Relaxed structures: P-3m1 Sb2Te(0001) on Fm-3m Cu(100)

5 cells of Sb2Te(0001) on 12 of Cu(100), with [1-100] along [001]; the film is strained by −0.8% and −4.5% in the plane and +4.3% along its normal. The learned potential PET-MAD placed the film on the substrate, for up to three pairs of terminations. DFT then relaxed up to 6 Å on each side of the interface, with the rest of the substrate held and the rest of the film rigid, and the same atoms of each slab alone.

The interface (84 Cu, 30 Sb and 15 Te atoms), relaxed in r2SCAN+rVV10:
129
Lattice="5.0479 5.0479 0 -10.0957 5.0479 0 0 0 43.2" pbc="T T F"
Cu -2.524 2.523 7.419
Cu 0 2.523 7.419
Cu 2.524 2.523 7.419
Cu -7.572 5.047 7.419
Cu -5.048 5.047 7.419
Cu -2.524 5.047 7.419
Cu 0 5.047 7.419
Cu 2.524 5.047 7.419
Cu 5.048 5.047 7.419
Cu -5.048 7.57 7.419
Cu -2.524 7.57 7.419
Cu 0 7.57 7.419
Cu -1.263 1.261 9.137
Cu 1.261 1.261 9.137
Cu -6.311 3.784 9.137
Cu -3.787 3.785 9.137
Cu -1.263 3.784 9.137
Cu 1.261 3.784 9.137
Cu 3.785 3.785 9.137
Cu -6.311 6.308 9.137
Cu -3.787 6.308 9.137
Cu -1.263 6.308 9.137
Cu 1.261 6.308 9.137
Cu -3.787 8.832 9.137
Cu 0.001 0.001 10.915
Cu -5.047 2.525 10.915
Cu -2.523 2.525 10.915
Cu 0.001 2.525 10.915
Cu 2.525 2.525 10.915
Cu -7.571 5.049 10.915
Cu -5.047 5.049 10.915
Cu -2.523 5.049 10.915
Cu 0.001 5.049 10.915
Cu 2.525 5.049 10.915
Cu -5.047 7.573 10.915
Cu -2.523 7.573 10.915
Cu -1.262 1.262 12.668
Cu 1.262 1.262 12.668
Cu -6.31 3.786 12.668
Cu -3.786 3.786 12.668
Cu -1.262 3.786 12.668
Cu 1.262 3.786 12.668
Cu 3.786 3.786 12.668
Cu -6.31 6.31 12.668
Cu -3.786 6.31 12.668
Cu -1.262 6.31 12.668
Cu 1.262 6.31 12.668
Cu -3.786 8.834 12.668
Cu -0.002 0.003 14.449
Cu -5.043 2.524 14.438
Cu -0.002 2.526 14.437
Cu 2.522 2.527 14.439
Cu -5.046 5.047 14.447
Cu -2.522 5.047 14.434
Cu 0.001 5.047 14.437
Cu -7.572 5.051 14.432
Cu 2.526 5.05 14.44
Cu -5.047 7.574 14.432
Cu -2.523 7.571 14.441
Cu -2.523 2.523 14.455
Cu -1.261 1.264 16.219
Cu 1.268 1.269 16.22
Cu -6.317 3.788 16.214
Cu -3.782 3.786 16.213
Cu -1.252 3.796 16.23
Cu 1.258 3.796 16.199
Cu -6.313 6.322 16.197
Cu -3.78 6.314 16.213
Cu -1.25 6.304 16.195
Cu 1.248 6.299 16.236
Cu -6.312 8.825 16.224
Cu -3.78 8.836 16.202
Cu 0.003 0.002 17.926
Cu -2.526 2.527 17.941
Cu -5.036 5.04 17.911
Cu -2.546 7.599 17.934
Cu -5.049 2.544 18.001
Cu -0.007 2.517 17.997
Cu -2.524 5.047 18
Cu -0.012 5.05 18.034
Cu -7.566 5.066 18.022
Cu 2.541 5.059 17.994
Cu -7.555 7.553 17.962
Cu -5.033 7.566 18.015
Sb 1.381 3.669 20.024
Sb -1.509 6.554 20.058
Sb -5.702 5.658 20.25
Sb -4.619 9.615 20.334
Sb -2.639 2.564 20.418
Sb -7.313 3.829 21.835
Sb -3.304 4.98 21.842
Sb -6.436 7.967 21.846
Sb -0.22 1.928 21.862
Sb 0.696 5.875 21.903
Sb -5.022 3.188 24.157
Sb -1.005 4.196 24.197
Sb 3.044 5.22 24.157
Sb -8.054 6.201 24.182
Sb -4.041 7.238 24.175
Sb -2.701 2.494 25.766
Sb 1.338 3.504 25.766
Sb -5.729 5.523 25.766
Sb -1.691 6.533 25.766
Sb -4.72 9.562 25.766
Te -0.309 1.861 28.486
Te -7.376 3.88 28.486
Te -3.337 4.89 28.486
Te 0.701 5.899 28.486
Te -6.366 7.918 28.486
Sb -5.033 3.191 30.23
Sb -0.995 4.2 30.23
Sb 3.044 5.21 30.23
Sb -8.062 6.22 30.23
Sb -4.023 7.229 30.23
Te -2.712 2.488 32.209
Te 1.326 3.497 32.209
Te -5.741 5.517 32.209
Te -1.703 6.526 32.209
Te -4.732 9.555 32.209
Sb -0.378 1.786 34.227
Sb -7.445 3.805 34.227
Sb -3.406 4.815 34.227
Sb 0.632 5.824 34.227
Sb -6.435 7.843 34.227
Te -5.114 3.11 35.954
Te -1.075 4.119 35.954
Te 2.963 5.129 35.954
Te -8.143 6.139 35.954
Te -4.104 7.148 35.954

The strained slab of P-3m1 Sb2Te(0001) alone (30 Sb and 15 Te atoms), relaxed in r2SCAN+rVV10:
45
Lattice="5.0479 5.0479 0 -10.0957 5.0479 0 0 0 28.8" pbc="T T F"
Sb -2.62 2.603 6.533
Sb 1.419 3.613 6.534
Sb -5.648 5.632 6.533
Sb -1.61 6.641 6.533
Sb -4.638 9.67 6.533
Sb -0.283 1.911 8.091
Sb -7.35 3.932 8.091
Sb -3.312 4.941 8.091
Sb 0.727 5.95 8.092
Sb -6.34 7.97 8.091
Sb -5.027 3.209 10.505
Sb -0.989 4.218 10.505
Sb 3.05 5.228 10.506
Sb -8.056 6.237 10.506
Sb -4.017 7.247 10.505
Sb -2.693 2.516 12.064
Sb 1.345 3.525 12.064
Sb -5.722 5.545 12.064
Sb -1.683 6.554 12.064
Sb -4.712 9.583 12.064
Te -0.301 1.882 14.784
Te -7.368 3.901 14.784
Te -3.33 4.911 14.784
Te 0.709 5.921 14.784
Te -6.358 7.94 14.784
Sb -5.025 3.212 16.529
Sb -0.987 4.222 16.529
Sb 3.051 5.231 16.529
Sb -8.054 6.241 16.529
Sb -4.016 7.25 16.529
Te -2.705 2.509 18.508
Te 1.333 3.519 18.508
Te -5.734 5.538 18.508
Te -1.695 6.548 18.508
Te -4.724 9.576 18.508
Sb -0.37 1.807 20.525
Sb -7.437 3.826 20.525
Sb -3.399 4.836 20.525
Sb 0.64 5.845 20.525
Sb -6.428 7.865 20.525
Te -5.106 3.131 22.252
Te -1.068 4.141 22.252
Te 2.97 5.15 22.252
Te -8.135 6.16 22.252
Te -4.097 7.169 22.252

The interface (84 Cu, 30 Sb and 15 Te atoms), relaxed in r2SCAN+rVV10:
129
Lattice="5.0479 5.0479 0 -10.0957 5.0479 0 0 0 43.2" pbc="T T F"
Cu -2.524 2.523 7.311
Cu 0 2.523 7.311
Cu 2.524 2.523 7.311
Cu -7.572 5.047 7.311
Cu -5.048 5.047 7.311
Cu -2.524 5.047 7.311
Cu 0 5.047 7.311
Cu 2.524 5.047 7.311
Cu 5.048 5.047 7.311
Cu -5.048 7.57 7.311
Cu -2.524 7.57 7.311
Cu 0 7.57 7.311
Cu -1.263 1.261 9.029
Cu 1.261 1.261 9.029
Cu -6.311 3.784 9.029
Cu -3.787 3.785 9.029
Cu -1.263 3.784 9.029
Cu 1.261 3.784 9.029
Cu 3.785 3.785 9.029
Cu -6.311 6.308 9.029
Cu -3.787 6.308 9.029
Cu -1.263 6.308 9.029
Cu 1.261 6.308 9.029
Cu -3.787 8.832 9.029
Cu 0.001 0.001 10.807
Cu -5.047 2.525 10.807
Cu -2.523 2.525 10.807
Cu 0.001 2.525 10.807
Cu 2.525 2.525 10.807
Cu -7.571 5.049 10.807
Cu -5.047 5.049 10.807
Cu -2.523 5.049 10.807
Cu 0.001 5.049 10.807
Cu 2.525 5.049 10.807
Cu -5.047 7.573 10.807
Cu -2.523 7.573 10.807
Cu -1.262 1.262 12.561
Cu 1.262 1.262 12.561
Cu -6.31 3.786 12.561
Cu -3.786 3.786 12.561
Cu -1.262 3.786 12.561
Cu 1.262 3.786 12.561
Cu 3.786 3.786 12.561
Cu -6.31 6.31 12.561
Cu -3.786 6.31 12.561
Cu -1.262 6.31 12.561
Cu 1.262 6.31 12.561
Cu -3.786 8.834 12.561
Cu -0.005 0.004 14.327
Cu -2.527 2.522 14.339
Cu -0.006 2.528 14.335
Cu 2.521 2.528 14.327
Cu -7.573 5.047 14.335
Cu -5.045 5.043 14.328
Cu -2.52 5.042 14.335
Cu 0.001 5.048 14.339
Cu 2.518 5.051 14.342
Cu -5.049 7.57 14.334
Cu -2.518 7.568 14.328
Cu 0.003 7.565 14.342
Cu -1.26 1.266 16.122
Cu 1.254 1.275 16.094
Cu -6.305 3.777 16.106
Cu -3.782 3.789 16.124
Cu -1.261 3.787 16.114
Cu 1.253 3.774 16.13
Cu 3.778 3.789 16.106
Cu -6.31 6.308 16.095
Cu -3.773 6.301 16.095
Cu -1.274 6.301 16.131
Cu 1.258 6.305 16.13
Cu -3.79 8.833 16.094
Cu -5.058 2.532 17.848
Cu -7.54 5.012 17.795
Cu 2.531 5.038 17.846
Cu -5.083 7.608 17.801
Cu 0.007 0.008 17.895
Cu -2.543 2.501 17.891
Cu 0.01 2.499 17.9
Cu -5.043 5.054 17.892
Cu -2.548 5.055 17.908
Cu 0.013 5.063 17.9
Cu -7.567 7.552 17.905
Cu -2.543 7.578 17.905
Te -1.271 3.762 19.893
Te -8.45 5.853 20.006
Te -4.211 6.664 19.99
Te -5.34 2.709 20.327
Te 2.743 4.721 20.318
Sb -2.946 2.058 22.016
Sb 0.965 3.032 22.016
Sb -6.085 5.096 21.959
Sb -1.982 5.981 22.019
Sb -4.959 9.018 21.959
Te 0.357 5.371 23.95
Te -6.738 7.409 23.968
Te -2.656 8.375 23.968
Te -0.656 1.282 24.053
Te -3.733 4.356 24.053
Sb -1.382 3.626 26.03
Sb 2.657 4.635 26.03
Sb -8.449 5.645 26.03
Sb -4.41 6.654 26.03
Sb -0.372 7.664 26.03
Te -3.078 1.932 27.775
Te 0.96 2.942 27.775
Te -6.107 4.961 27.775
Te -2.069 5.971 27.775
Te -5.097 8.999 27.775
Sb -0.689 1.299 30.493
Sb -3.718 4.327 30.493
Sb 0.32 5.337 30.493
Sb -6.747 7.356 30.493
Sb -2.708 8.366 30.493
Sb -1.384 3.633 32.06
Sb 2.654 4.643 32.06
Sb -8.451 5.652 32.06
Sb -4.413 6.662 32.06
Sb -0.375 7.672 32.06
Sb -3.095 1.917 34.44
Sb 0.943 2.926 34.44
Sb -6.124 4.946 34.44
Sb -2.086 5.955 34.44
Sb -5.114 8.984 34.44
Sb -0.763 1.221 36.008
Sb -3.792 4.249 36.008
Sb 0.247 5.259 36.008
Sb -6.82 7.278 36.008
Sb -2.782 8.288 36.008

The strained slab of P-3m1 Sb2Te(0001) alone (30 Sb and 15 Te atoms), relaxed in r2SCAN+rVV10:
45
Lattice="5.0479 5.0479 0 -10.0957 5.0479 0 0 0 28.8" pbc="T T F"
Te -5.339 2.705 6.543
Te -1.3 3.714 6.543
Te 2.738 4.724 6.543
Te -8.367 5.734 6.543
Te -4.329 6.743 6.543
Sb -3.002 2.017 8.258
Sb 1.037 3.027 8.258
Sb -6.03 5.046 8.258
Sb -1.992 6.055 8.258
Sb -5.021 9.084 8.258
Te -0.681 1.308 10.278
Te -3.71 4.337 10.279
Te 0.329 5.346 10.279
Te -6.738 7.365 10.279
Te -2.7 8.375 10.279
Sb -1.392 3.622 12.276
Sb 2.647 4.632 12.276
Sb -8.459 5.641 12.276
Sb -4.42 6.651 12.276
Sb -0.382 7.661 12.276
Te -3.088 1.929 14.02
Te 0.95 2.938 14.02
Te -6.117 4.958 14.02
Te -2.079 5.967 14.02
Te -5.107 8.996 14.02
Sb -0.699 1.295 16.739
Sb -3.728 4.324 16.739
Sb 0.31 5.333 16.739
Sb -6.757 7.353 16.739
Sb -2.718 8.362 16.739
Sb -1.394 3.63 18.305
Sb 2.644 4.639 18.305
Sb -8.461 5.649 18.305
Sb -4.423 6.659 18.305
Sb -0.385 7.668 18.305
Sb -3.105 1.914 20.686
Sb 0.933 2.923 20.686
Sb -6.134 4.942 20.686
Sb -2.096 5.952 20.686
Sb -5.124 8.98 20.686
Sb -0.773 1.217 22.254
Sb -3.802 4.246 22.254
Sb 0.237 5.255 22.254
Sb -6.83 7.275 22.254
Sb -2.792 8.284 22.254
